Relaxed structures: Fm-3m LiBr(100) on Fddd Sc2S3(001)

8 cells of LiBr(100) on 3 of Sc2S3(001), with [01-1] along [100]; the film is strained by +1.2% and −4.0% in the plane and +1.1% along its normal. The learned potential PET-MAD placed the film on the substrate, for up to three pairs of terminations. DFT then relaxed up to 6 Å on each side of the interface, with the rest of the substrate held and the rest of the film rigid, and the same atoms of each slab alone.

The interface (56 Br, 56 Li, 72 S and 48 Sc atoms), relaxed in r2SCAN+rVV10:
232
Lattice="-4.2809 6.0181 0 -10.5499 -12.0362 0 0 0 53.76" pbc="T T F"
S -10.721 -7.605 7.221
S -12.572 -4.429 7.225
S -6.202 -4.429 7.225
S -8.631 -1.587 7.221
S -2.26 -1.587 7.221
S -4.112 1.589 7.225
Sc -12.691 -9.023 7.486
Sc -10.602 -3.004 7.486
Sc -4.231 -3.004 7.486
Sc -9.508 -9.026 8.961
Sc -11.646 -6.016 8.997
Sc -5.276 -6.016 8.997
Sc -7.418 -3.007 8.961
Sc -3.186 0.002 8.997
Sc -5.329 3.011 8.961
S -13.748 -7.52 9.091
S -7.378 -7.52 9.091
S -9.549 -4.514 9.09
S -5.288 -1.502 9.091
S -7.459 1.504 9.09
S -1.088 1.504 9.09
S -10.591 -7.589 10.826
S -12.699 -4.445 10.825
S -6.329 -4.445 10.825
S -8.501 -1.571 10.826
S -2.131 -1.571 10.826
S -4.239 1.573 10.825
Sc -10.601 -3.009 10.941
Sc -4.231 -3.009 10.941
Sc -2.141 3.01 10.941
Sc -9.505 -9.027 12.703
Sc -7.415 -3.009 12.703
Sc -5.326 3.009 12.703
S -11.62 -10.465 12.761
S -7.39 -7.589 12.761
S -9.531 -4.447 12.761
S -5.3 -1.571 12.761
S -7.441 1.571 12.761
S -3.211 4.447 12.761
S -10.542 -7.57 14.548
Sc -8.46 -6.018 14.495
S -12.749 -4.467 14.548
S -6.379 -4.466 14.548
S -8.452 -1.552 14.548
S -2.082 -1.552 14.548
Sc -6.371 0 14.495
Sc 0 0 14.495
S -4.289 1.552 14.548
Sc -10.601 -3.009 14.601
Sc -4.23 -3.009 14.601
Sc -2.14 3.009 14.601
S -11.557 -10.554 16.335
S -7.453 -7.501 16.335
S -9.468 -4.535 16.335
S -5.363 -1.483 16.335
S -7.378 1.483 16.335
S -3.273 4.535 16.335
Sc -9.505 -9.027 16.393
Sc -7.415 -3.009 16.393
Sc -5.326 3.009 16.393
Sc -8.46 -6.018 18.216
Sc -6.371 0 18.216
Sc 0 0 18.216
S -10.512 -7.545 18.275
S -12.778 -4.492 18.275
S -6.408 -4.492 18.275
S -8.423 -1.527 18.275
S -2.052 -1.526 18.275
S -4.318 1.527 18.275
Sc -11.646 -6.018 20.008
Sc -5.275 -6.018 20.008
Sc -3.185 0 20.008
Sc -9.505 -9.027 20.114
S -7.423 -7.476 20.061
S -9.497 -4.561 20.061
Sc -7.415 -3.009 20.114
S -5.334 -1.457 20.061
S -7.407 1.457 20.061
S -1.037 1.457 20.061
Sc -5.326 3.009 20.114
S -3.244 4.561 20.061
S -10.575 -7.456 21.848
S -12.716 -4.58 21.848
S -6.345 -4.58 21.848
S -8.486 -1.438 21.848
S -2.115 -1.438 21.848
S -4.255 1.438 21.848
Sc -8.46 -6.018 21.907
Sc -6.371 0 21.907
Sc 0 0 21.907
S -7.375 -7.473 23.728
Sc -11.654 -6.033 23.714
Sc -5.275 -6.018 23.672
S -9.56 -4.583 23.734
S -5.27 -1.435 23.732
Sc -3.176 0.014 23.714
S -7.456 1.455 23.728
S -13.761 -7.46 23.836
S -1.07 1.442 23.837
S -6.304 -4.557 25.525
Sc -10.58 -2.987 25.499
Sc -4.25 -3.031 25.499
S -8.526 -1.462 25.524
S -10.598 -7.476 25.616
Sc -8.43 -6.013 25.555
S -12.655 -4.539 25.612
S -2.175 -1.479 25.613
Sc -6.4 -0.005 25.554
S -4.231 1.458 25.616
Sc -2.14 3.009 25.643
Sc 0 0 25.688
S -9.482 -4.458 27.218
S -5.348 -1.56 27.216
S -7.285 -7.475 27.277
Sc -11.511 -5.918 27.344
Sc -3.32 -0.099 27.343
Sc -9.555 0 27.289
S -7.544 1.456 27.277
S -13.573 -7.412 27.431
S -1.256 1.393 27.431
Li -10.461 -9.705 29.331
Li -4.37 3.679 29.329
Br -9.96 -6.996 29.643
Br -6.327 -4.552 29.572
Br -12.027 -4.109 29.646
Li -9.009 -4.143 29.56
Li -5.803 -1.883 29.56
Br -8.492 -1.468 29.569
Br -4.869 0.98 29.641
Li -7.38 -7.517 29.693
Br -2.815 -1.917 29.658
Li -7.456 1.486 29.695
Li -12.377 -6.539 30.543
Br -0.004 -0.005 30.489
Li -2.46 0.517 30.547
Br -2.14 3.007 30.499
Li -6.343 -4.523 32.312
Li -8.489 -1.5 32.299
Br -6.9 -7.178 32.464
Br -9.011 -4.145 32.474
Br -5.823 -1.88 32.48
Br -7.933 1.152 32.469
Li -3.13 -2.271 32.849
Li -9.524 -6.819 32.851
Li -11.704 -3.754 32.856
Li -5.312 0.793 32.861
Br -9.986 -9.372 32.962
Br -12.097 -6.341 33.001
Br -2.739 0.316 33.003
Li -2.144 3.005 32.978
Br -4.849 3.345 32.963
Li -4.283 6.014 32.973
Li -10.039 -9.41 35.589
Li -6.866 -7.153 35.589
Br -9.523 -6.777 35.589
Li -12.179 -6.401 35.589
Br -6.35 -4.52 35.589
Li -9.007 -4.144 35.589
Br -11.663 -3.768 35.589
Br -3.177 -2.263 35.589
Li -5.834 -1.887 35.589
Br -8.49 -1.511 35.589
Br -0.005 -0.006 35.589
Li -2.661 0.37 35.589
Br -5.318 0.746 35.589
Li -7.974 1.122 35.589
Br -2.145 3.003 35.589
Li -4.802 3.379 35.589
Br -10.039 -9.41 38.34
Br -6.866 -7.153 38.34
Li -9.523 -6.777 38.34
Br -12.179 -6.401 38.34
Li -6.35 -4.52 38.34
Br -9.007 -4.144 38.34
Li -11.663 -3.768 38.34
Li -3.177 -2.263 38.34
Br -5.834 -1.887 38.34
Li -8.49 -1.511 38.34
Li -0.005 -0.006 38.34
Br -2.661 0.37 38.34
Li -5.318 0.746 38.34
Br -7.974 1.122 38.34
Li -2.145 3.003 38.34
Br -4.802 3.379 38.34
Li -10.039 -9.41 41.091
Li -6.866 -7.153 41.091
Br -9.523 -6.777 41.091
Li -12.179 -6.401 41.091
Br -6.35 -4.52 41.091
Li -9.007 -4.144 41.091
Br -11.663 -3.768 41.091
Br -3.177 -2.263 41.091
Li -5.834 -1.887 41.091
Br -8.49 -1.511 41.091
Br -0.005 -0.006 41.091
Li -2.661 0.37 41.091
Br -5.318 0.746 41.091
Li -7.974 1.122 41.091
Br -2.145 3.003 41.091
Li -4.802 3.379 41.091
Br -10.033 -9.41 43.795
Br -6.86 -7.153 43.795
Br -12.173 -6.401 43.795
Br -9.001 -4.144 43.795
Br -5.828 -1.888 43.795
Br -2.656 0.369 43.795
Br -7.969 1.121 43.795
Br -4.796 3.378 43.795
Li -12.68 -9.026 43.882
Li -9.507 -6.769 43.882
Li -14.82 -6.017 43.882
Li -6.334 -4.512 43.882
Li -11.647 -3.76 43.882
Li -3.162 -2.256 43.882
Li -8.475 -1.503 43.882
Li -5.302 0.754 43.882
Li -10.039 -9.409 46.366
Li -6.866 -7.152 46.366
Li -12.179 -6.4 46.366
Li -9.007 -4.143 46.366
Li -5.834 -1.886 46.366
Li -2.661 0.37 46.366
Li -7.974 1.123 46.366
Li -4.802 3.38 46.366
Br -9.524 -6.78 46.611
Br -6.351 -4.523 46.611
Br -11.664 -3.771 46.611
Br -3.179 -2.266 46.611
Br -8.492 -1.514 46.611
Br -5.319 0.743 46.611
Br -2.147 2.999 46.611
Br -4.287 6.008 46.611

The strained slab of Fm-3m LiBr(100) alone (56 Br and 56 Li atoms), relaxed in r2SCAN+rVV10:
112
Lattice="-4.2809 6.0181 0 -10.5499 -12.0362 0 0 0 30.24" pbc="T T F"
Br -9.519 -6.785 6.847
Br -11.661 -3.776 6.845
Br -3.175 -2.268 6.841
Br -8.488 -1.519 6.846
Br -5.311 0.741 6.846
Br -2.143 2.997 6.841
Br -4.283 6.002 6.848
Br -6.353 -4.525 6.856
Li -10.04 -9.428 7.103
Li -6.861 -7.158 7.096
Li -12.166 -6.409 7.099
Li -9.009 -4.151 7.099
Li -5.825 -1.889 7.098
Li -2.658 0.366 7.096
Li -7.972 1.119 7.098
Li -4.796 3.37 7.099
Li -9.518 -6.78 9.557
Li -6.353 -4.519 9.557
Li -11.658 -3.771 9.566
Li -3.176 -2.272 9.563
Li -8.495 -1.512 9.562
Li -5.319 0.739 9.562
Li -2.145 2.998 9.566
Li -4.282 6.012 9.57
Br -10.039 -9.413 9.67
Br -6.869 -7.158 9.667
Br -12.185 -6.409 9.668
Br -9.009 -4.149 9.672
Br -5.835 -1.891 9.669
Br -2.659 0.365 9.668
Br -7.975 1.117 9.669
Br -4.803 3.37 9.669
Li -10.041 -9.414 12.377
Li -6.868 -7.157 12.377
Br -9.525 -6.781 12.377
Li -12.181 -6.405 12.377
Br -6.352 -4.524 12.377
Li -9.009 -4.148 12.377
Br -11.665 -3.772 12.377
Br -3.179 -2.267 12.377
Li -5.836 -1.891 12.377
Br -8.492 -1.515 12.377
Li -2.663 0.365 12.377
Br -5.32 0.742 12.377
Li -7.976 1.118 12.377
Br -2.147 2.998 12.377
Li -4.804 3.375 12.377
Br -4.288 6.008 12.377
Br -10.041 -9.414 15.128
Br -6.868 -7.157 15.128
Li -9.525 -6.781 15.128
Br -12.181 -6.405 15.128
Li -6.352 -4.524 15.128
Br -9.009 -4.148 15.128
Li -11.665 -3.772 15.128
Li -3.179 -2.267 15.128
Br -5.836 -1.891 15.128
Li -8.492 -1.515 15.128
Br -2.663 0.365 15.128
Li -5.32 0.742 15.128
Br -7.976 1.118 15.128
Li -2.147 2.998 15.128
Br -4.804 3.375 15.128
Li -4.288 6.008 15.128
Li -10.041 -9.414 17.879
Li -6.868 -7.157 17.879
Br -9.525 -6.781 17.879
Li -12.181 -6.405 17.879
Br -6.352 -4.524 17.879
Li -9.009 -4.148 17.879
Br -11.665 -3.772 17.879
Br -3.179 -2.267 17.879
Li -5.836 -1.891 17.879
Br -8.492 -1.515 17.879
Li -2.663 0.365 17.879
Br -5.32 0.742 17.879
Li -7.976 1.118 17.879
Br -2.147 2.998 17.879
Li -4.804 3.375 17.879
Br -4.288 6.008 17.879
Br -10.035 -9.415 20.584
Br -6.862 -7.158 20.584
Br -12.175 -6.405 20.584
Br -9.003 -4.149 20.584
Br -5.83 -1.892 20.584
Br -2.658 0.365 20.584
Br -7.971 1.117 20.584
Br -4.798 3.374 20.584
Li -12.682 -9.03 20.67
Li -9.509 -6.773 20.67
Li -14.822 -6.021 20.67
Li -6.337 -4.517 20.67
Li -11.649 -3.764 20.67
Li -3.164 -2.26 20.67
Li -8.477 -1.508 20.67
Li -5.304 0.749 20.67
Li -10.041 -9.413 23.154
Li -6.868 -7.156 23.154
Li -12.181 -6.404 23.154
Li -9.009 -4.147 23.154
Li -5.836 -1.891 23.154
Li -2.663 0.366 23.154
Li -7.976 1.118 23.154
Li -4.804 3.375 23.154
Br -9.526 -6.784 23.399
Br -6.353 -4.527 23.399
Br -11.666 -3.775 23.399
Br -3.181 -2.271 23.399
Br -8.494 -1.519 23.399
Br -5.321 0.738 23.399
Br -2.149 2.995 23.399
Br -4.289 6.004 23.399
